Relaxed structures from a DFT study of one Pt atom on free-standing monolayer 1T-HfS2 with one S vacancy in the upper face

They can include metastable forms and reference structures, such as a clean host or a free molecule. Learned potentials proposed many of the starting structures, and made any amorphous part.

A slab (Hf16PtS31), relaxed in r2SCAN+rVV10:
48
Lattice="14.5334 0 0 -7.2667 12.5863 0 0 0 17" pbc="T T F"
S -2.357 5.702 6.687
Pt -1.186 3.797 6.897
S 10.635 2.085 7.013
S 7.224 8.237 7.198
S 0.126 1.91 7.267
S 3.811 2.166 7.258
S 8.926 5.277 7.257
S 3.65 8.347 7.322
S 0.057 8.382 7.254
S -3.739 8.48 7.274
S 1.81 11.521 7.278
S -1.818 11.565 7.338
S 5.521 11.567 7.317
S 7.236 2.11 7.352
S 1.85 5.165 7.429
S 5.442 5.222 7.372
S -5.515 11.589 7.393
Hf 12.464 1.276 8.315
Hf 10.954 4.297 8.409
Hf 7.236 10.19 8.517
Hf 2.144 1.156 8.568
Hf -1.855 7.392 8.558
Hf 1.821 7.323 8.739
Hf 0.015 10.471 8.702
Hf 3.621 10.479 8.715
Hf 9.035 1.05 8.773
Hf 7.305 4.182 8.846
Hf 5.41 7.274 8.836
Hf 9.085 7.277 8.777
Hf -3.623 10.476 8.766
Hf 5.555 1.029 8.85
Hf 3.732 4.253 8.876
Hf 0.168 4.097 9.037
S 11.025 0.089 10.015
S 12.63 3.069 10.069
S 9.2 3.179 10.1
S -3.572 6.224 10.052
S -0.099 6.293 10.103
S -1.831 9.395 10.141
S 9.004 9.466 10.132
S 3.614 0.017 10.194
S 1.832 9.443 10.171
S 5.502 9.502 10.152
S 1.915 2.952 10.313
S 5.487 3.131 10.293
S 3.6 6.324 10.303
S 7.288 6.302 10.254
S 0.048 12.537 10.253

A slab (Hf16PtS31), relaxed in r2SCAN+rVV10:
48
Lattice="14.5334 0 0 -7.2667 12.5863 0 0 0 17" pbc="T T F"
Pt 5.39 9.264 6.692
S 7.467 8.214 7.023
S 3.775 2.187 7.179
S 10.739 2.2 7.165
S 3.38 8.307 7.196
S 7.254 2.115 7.335
S 5.457 5.224 7.297
S 9.082 5.22 7.344
S -1.824 11.545 7.347
S 1.772 11.552 7.283
S 5.553 11.632 7.263
S 0.009 2.042 7.387
S 1.793 5.239 7.369
S -1.832 5.253 7.371
S -3.603 8.394 7.364
S -0.045 8.376 7.358
S -5.502 11.592 7.38
Hf 2.09 1.224 8.517
Hf 12.431 1.219 8.467
Hf 7.292 10.174 8.477
Hf 3.645 10.478 8.636
Hf 5.434 7.317 8.677
Hf 9.002 1.03 8.779
Hf 5.518 1.053 8.805
Hf -0.007 4.207 8.797
Hf 7.268 4.2 8.805
Hf 3.664 4.286 8.796
Hf 10.853 4.281 8.828
Hf -1.835 7.347 8.81
Hf 9.098 7.299 8.789
Hf 1.792 7.354 8.817
Hf -3.621 10.487 8.786
Hf -0.002 10.48 8.758
S 10.976 0.012 10.067
S 3.569 0.054 10.147
S 12.694 3.034 10.138
S 5.494 9.488 10.104
S 9.01 9.466 10.132
S 1.836 3.083 10.156
S 9.07 3.13 10.227
S 5.447 3.158 10.22
S 3.674 6.338 10.24
S 7.225 6.316 10.172
S -1.827 9.465 10.241
S 1.864 9.477 10.179
S -0.003 6.271 10.251
S 10.872 6.301 10.308
S 0.006 12.574 10.271

A slab (Hf16PtS31), relaxed in r2SCAN+rVV10:
48
Lattice="14.5334 0 0 -7.2667 12.5863 0 0 0 17" pbc="T T F"
S -0.003 2.133 6.997
S -5.423 11.521 6.997
S 5.418 11.522 6.997
S 3.67 2.122 7.08
S 7.264 2.108 7.137
S 10.859 2.121 7.08
S -1.837 5.248 7.093
S 1.832 5.248 7.094
S 5.456 5.242 7.137
S 9.073 5.242 7.137
S 7.264 8.347 7.081
S -3.643 8.375 7.094
S -0.003 8.392 7.101
S 3.638 8.376 7.094
S -1.808 11.553 7.094
S 1.803 11.553 7.094
Hf 1.8 1.041 8.414
Hf 12.729 1.042 8.416
Hf 7.265 10.506 8.414
Hf 5.443 1.049 8.55
Hf 9.086 1.05 8.549
Hf -0.002 4.196 8.497
Hf 3.63 4.192 8.549
Hf 10.9 4.193 8.549
Hf -1.82 7.343 8.535
Hf 1.815 7.343 8.535
Hf -3.637 10.49 8.499
Hf -0.002 10.491 8.537
Hf 3.633 10.491 8.499
Hf 7.265 4.195 8.597
Hf 5.45 7.347 8.551
Hf 9.078 7.347 8.55
S 3.582 0.001 9.935
S 10.946 0 9.935
S -1.794 3.106 9.935
S 1.789 3.106 9.934
S -5.476 9.484 9.936
S 5.471 9.484 9.936
Pt 0 0.001 10
S 5.434 3.14 10.003
S 9.095 3.14 10.003
S -3.628 6.299 9.985
S -0.002 6.28 9.956
S 3.623 6.299 9.985
S 7.264 6.31 10.003
S -1.831 9.448 9.957
S 1.826 9.448 9.957
S -0.003 12.579 9.985

A slab (Hf16PtS31), relaxed in r2SCAN+rVV10:
48
Lattice="14.5334 0 0 -7.2667 12.5863 0 0 0 17" pbc="T T F"
S -0.002 2.377 6.893
S -5.211 11.4 6.894
S 5.207 11.4 6.894
S 3.79 2.189 6.978
S 10.74 2.19 6.978
S 7.265 8.209 6.976
Pt -0.002 0.001 7.234
S 7.265 2.128 7.186
S 5.474 5.23 7.183
S 9.055 5.23 7.183
S -1.863 5.3 7.176
S 1.858 5.3 7.176
S -3.61 8.328 7.176
S 3.605 8.328 7.176
S -0.002 8.393 7.205
S -1.75 11.55 7.179
S 1.745 11.55 7.178
Hf 2.058 1.191 8.302
Hf 12.471 1.191 8.303
Hf 7.265 10.208 8.301
Hf -0.002 4.197 8.507
Hf -3.635 10.49 8.51
Hf 3.631 10.49 8.509
Hf 5.502 1.033 8.61
Hf 9.027 1.033 8.61
Hf 3.644 4.252 8.607
Hf 10.885 4.252 8.607
Hf 5.406 7.305 8.606
Hf 9.124 7.305 8.606
Hf 7.265 4.197 8.703
Hf -1.797 7.356 8.67
Hf 1.792 7.356 8.669
Hf -0.002 10.464 8.672
S 3.543 0.041 9.928
S 10.986 0.041 9.927
S 1.805 3.054 9.926
S 12.724 3.054 9.926
S 5.526 9.496 9.925
S 9.003 9.496 9.925
S 7.265 0.026 10.107
S 5.424 3.135 10.056
S 9.105 3.135 10.056
S -0.002 6.242 10.064
S 3.653 6.282 10.103
S 7.264 6.322 10.054
S 10.876 6.282 10.103
S -1.864 9.467 10.066
S 1.86 9.467 10.066
